Relaxed crystal structures

ReRuB (Cmmm), relaxed in r2SCAN:
{"group": "Cmmm", "cell": {"a": 7.257, "b": 7.023, "c": 2.899}, "sites": [["B", "2a", 0, 0, 0], ["B", "2c", 0.5, 0, 0.5], ["Re", "4h", 0.211, 0, 0.5], ["Ru", "4i", 0, 0.2942, 0]]}

Mg2Si (P42/mnm), relaxed in r2SCAN:
{"group": "P4_2/mnm", "cell": {"a": 5.841, "c": 4.315}, "sites": [["Si", "2a", 0, 0, 0], ["Mg", "4f", 0.3135, 0.3135, 0]]}

Mg4GeSi (Cmmm), relaxed in r2SCAN:
{"group": "Cmmm", "cell": {"a": 8.273, "b": 8.275, "c": 4.323}, "sites": [["Si", "2a", 0, 0, 0], ["Ge", "2c", 0.5, 0, 0.5], ["Mg", "4h", 0.1859, 0, 0.5], ["Mg", "4i", 0, 0.3129, 0]]}

Ca4GeSi (Cmmm), relaxed in r2SCAN:
{"group": "Cmmm", "cell": {"a": 9.451, "b": 9.444, "c": 4.768}, "sites": [["Si", "2a", 0, 0, 0], ["Ge", "2c", 0.5, 0, 0.5], ["Ca", "4h", 0.1887, 0, 0.5], ["Ca", "4i", 0, 0.3107, 0]]}

LiAlSi (Cmmm), relaxed in r2SCAN:
{"group": "Cmmm", "cell": {"a": 7.733, "b": 8.949, "c": 3.83}, "sites": [["Si", "2a", 0, 0, 0], ["Si", "2c", 0.5, 0, 0.5], ["Al", "4h", 0.1955, 0, 0.5], ["Li", "4i", 0, 0.2941, 0]]}

Mg4SiAs (Cmmm), relaxed in r2SCAN:
{"group": "Cmmm", "cell": {"a": 8.299, "b": 8.443, "c": 4.179}, "sites": [["Si", "2a", 0, 0, 0], ["As", "2c", 0.5, 0, 0.5], ["Mg", "4h", 0.1878, 0, 0.5], ["Mg", "4i", 0, 0.3024, 0]]}

MgZnSi (Cmmm), relaxed in r2SCAN:
{"group": "Cmmm", "cell": {"a": 7.468, "b": 8.385, "c": 4.155}, "sites": [["Si", "2a", 0, 0, 0], ["Si", "2c", 0.5, 0, 0.5], ["Zn", "4h", 0.1829, 0, 0.5], ["Mg", "4i", 0, 0.3123, 0]]}

LiMgBi (Cmmm), relaxed in r2SCAN:
{"group": "Cmmm", "cell": {"a": 8.777, "b": 8.81, "c": 4.691}, "sites": [["Bi", "2a", 0, 0, 0], ["Bi", "2c", 0.5, 0, 0.5], ["Mg", "4h", 0.1881, 0, 0.5], ["Li", "4i", 0, 0.3228, 0]]}

HfZrO (Cmmm), relaxed in r2SCAN:
{"group": "Cmmm", "cell": {"a": 7.515, "b": 7.678, "c": 3.272}, "sites": [["O", "2a", 0, 0, 0], ["O", "2c", 0.5, 0, 0.5], ["Hf", "4h", 0.2107, 0, 0.5], ["Zr", "4i", 0, 0.2877, 0]]}

HfZrO (Cmmm), relaxed in r2SCANh:
{"group": "Cmmm", "cell": {"a": 7.504, "b": 7.653, "c": 3.275}, "sites": [["O", "2a", 0, 0, 0], ["O", "2c", 0.5, 0, 0.5], ["Hf", "4h", 0.21, 0, 0.5], ["Zr", "4i", 0, 0.2886, 0]]}

HfTiO (Cmmm), relaxed in r2SCAN:
{"group": "Cmmm", "cell": {"a": 7.574, "b": 7.01, "c": 3.12}, "sites": [["O", "2a", 0, 0, 0], ["O", "2c", 0.5, 0, 0.5], ["Hf", "4h", 0.2163, 0, 0.5], ["Ti", "4i", 0, 0.2941, 0]]}

Be4GeSi (Cmmm), relaxed in SCAN:
{"group": "Cmmm", "cell": {"a": 6.829, "b": 6.839, "c": 3.77}, "sites": [["Si", "2a", 0, 0, 0], ["Ge", "2c", 0.5, 0, 0.5], ["Be", "4h", 0.1735, 0, 0.5], ["Be", "4i", 0, 0.3229, 0]]}

Be4SiAs (Cmmm), relaxed in r2SCAN:
{"group": "Cmmm", "cell": {"a": 6.813, "b": 7.141, "c": 3.65}, "sites": [["Si", "2a", 0, 0, 0], ["As", "2c", 0.5, 0, 0.5], ["Be", "4h", 0.1756, 0, 0.5], ["Be", "4i", 0, 0.3025, 0]]}
